Relaxed point defects in Te5Sr6As2Mg2 (R-3m)

Each is one defect in a periodic cell, named by the atoms that it adds and removes. Nearby atoms may have rearranged, and its site needn't be the most stable one. Unless it was free, the lattice is the bulk crystal's, which may come from another functional.

One Te vacancy (As14Mg14Sr42Te34), relaxed in r2SCAN+rVV10:
104
Lattice="9.1901 7.9588 0 -20.6777 -3.9794 0 -4.595 -2.6529 26.8802" pbc="T T T"
Te -20.672 -3.977 0.008
Te -13.79 0.003 0.008
Te -9.191 -0.006 0.008
Te -4.595 0 0.006
Te -6.893 3.979 0.006
Te -2.298 3.979 0.006
Te 2.298 3.979 0.007
Sr -13.788 -2.651 1.971
Sr -18.369 -2.647 1.98
Sr -11.488 1.326 1.967
Sr -6.894 1.323 1.972
Sr -2.294 1.327 1.971
Sr 0 5.293 1.98
Sr 4.584 5.312 1.98
Te -11.486 -1.332 3.937
Te -9.186 2.657 3.938
Te -4.595 2.653 3.94
Te 6.887 6.634 3.937
Te -16.06 -1.308 3.958
Te -6.92 -1.317 3.958
Te 0.005 2.624 3.959
Sr -20.68 -4.043 5.928
Sr -13.73 0.03 5.928
Sr -9.244 0.033 5.929
Sr -4.607 -0.002 5.901
Sr -6.888 3.99 5.901
Sr -2.291 3.971 5.901
Sr 2.298 3.979 5.907
Te -18.398 -2.673 7.867
Te -13.768 -2.634 7.865
Te -6.917 1.333 7.865
Te -2.291 1.303 7.865
Te -0.007 5.33 7.867
Te 4.621 5.3 7.867
Sr -16.089 -1.338 9.834
Sr -11.486 -1.257 9.812
Sr -6.879 -1.326 9.834
Sr -9.25 2.619 9.812
Sr -4.595 2.653 9.83
Sr -0.007 2.664 9.834
Sr 6.953 6.597 9.812
As -20.679 -3.967 11.7
As -13.796 -0.007 11.7
As -9.179 -0.006 11.701
As -4.58 -0.004 11.69
As -6.904 3.969 11.69
As -2.301 3.994 11.69
As 2.297 3.979 11.696
Mg -18.381 -2.656 12.486
Mg -13.789 -2.656 12.484
Mg -11.488 1.326 12.473
Mg -6.888 1.324 12.484
Mg -2.298 1.331 12.484
Mg -0.003 5.308 12.486
Mg 4.598 5.307 12.486
Mg -20.679 -3.977 14.376
Mg -16.084 -3.981 14.37
Mg -13.787 -0.002 14.376
Mg -9.187 0 14.376
Mg -4.593 0 14.37
Mg -2.298 3.981 14.37
Mg 2.298 3.98 14.374
As -18.379 -2.653 15.164
As -13.786 -2.655 15.163
As -9.191 -2.654 15.164
As -11.488 1.326 15.155
As -6.891 1.327 15.163
As -2.299 1.328 15.163
As 4.595 5.307 15.164
Sr -22.976 -5.306 17.04
Sr -16.083 -1.328 17.041
Sr -11.487 -1.327 17.04
Sr -6.891 -1.326 17.041
Sr -9.19 2.653 17.04
Sr -4.595 2.653 17.041
Sr -0.001 2.654 17.041
Te -20.678 -3.979 19.01
Te -16.083 -3.98 19.011
Te -13.785 0 19.01
Te -9.19 0 19.01
Te -4.594 0 19.011
Te -2.298 3.98 19.011
Te 2.298 3.979 19.01
Sr -18.38 -2.653 20.978
Sr -13.785 -2.653 20.978
Sr -9.19 -2.653 20.977
Sr -11.488 1.326 20.977
Sr -6.892 1.326 20.978
Sr -2.297 1.327 20.978
Sr 4.595 5.306 20.978
Te -22.975 -5.307 22.949
Te -16.083 -1.327 22.949
Te -11.487 -1.327 22.948
Te -6.892 -1.326 22.948
Te -9.19 2.653 22.948
Te -4.596 2.653 22.949
Te 0.001 2.653 22.949
Sr -20.678 -3.979 24.916
Sr -16.085 -3.979 24.917
Sr -13.785 -0.002 24.917
Sr -9.19 0 24.916
Sr -4.595 0 24.916
Sr -2.297 3.979 24.916
Sr 2.299 3.981 24.917
